Relaxed point defects in CeGaO3 (Pnma)

Each is one defect in a periodic cell, named by the atoms that it adds and removes. Nearby atoms may have rearranged, and its site needn't be the most stable one. Unless it was free, the lattice is the bulk crystal's, which may come from another functional.

One interstitial H atom (Ce8Ga8HO24, net moment 3.1 μB), relaxed in r2SCAN+U with the lattice free:
41
Lattice="-5.5139 0.0002 -5.4007 -0.0389 -7.7879 5.4407 -11.1827 -15.5765 10.9598" pbc="T T T"
O -4.355 -3.61 -1.55
O -5.572 -5.845 -0.402
Ga -5.528 -3.895 0.028
Ce -7.995 -5.844 0.087
O -9.503 -7.44 1.157
O -3.961 -4.216 1.194
O -6.708 -7.46 1.62
O -8.3 -9.716 2.363
Ga -2.763 -3.885 2.722
Ce -5.759 -9.731 2.778
Ga -8.353 -7.779 2.751
Ce -5.283 -5.846 2.818
O -2.632 -5.844 3.012
O -9.967 -11.4 3.906
O -4.414 -8.077 3.866
O -7.18 -8.139 4.305
O -1.635 -8.09 4.317
O -7.187 -11.386 4.355
H -9.754 -13.632 4.569
O -11.579 -13.633 5.234
Ce -2.997 -9.737 5.4
Ce -13.855 -13.633 5.53
Ga -11.16 -11.689 5.504
Ga -5.607 -7.789 5.464
O -5.466 -9.756 5.848
O -9.543 -12.043 6.6
O -12.302 -15.433 7.105
O -6.747 -12.017 7.059
O -13.892 -17.55 7.843
Ce -11.012 -13.632 8.104
Ga -13.906 -15.593 8.242
Ga -8.391 -11.701 8.191
Ce -11.349 -17.535 8.257
O -8.503 -13.634 8.589
O -9.984 -15.869 9.371
O -12.772 -19.126 9.785
Ce -8.587 -17.529 10.881
Ga -11.158 -15.583 10.949
O -11.058 -17.511 11.33
O -15.143 -23.05 12.154
O -12.342 -19.623 12.543
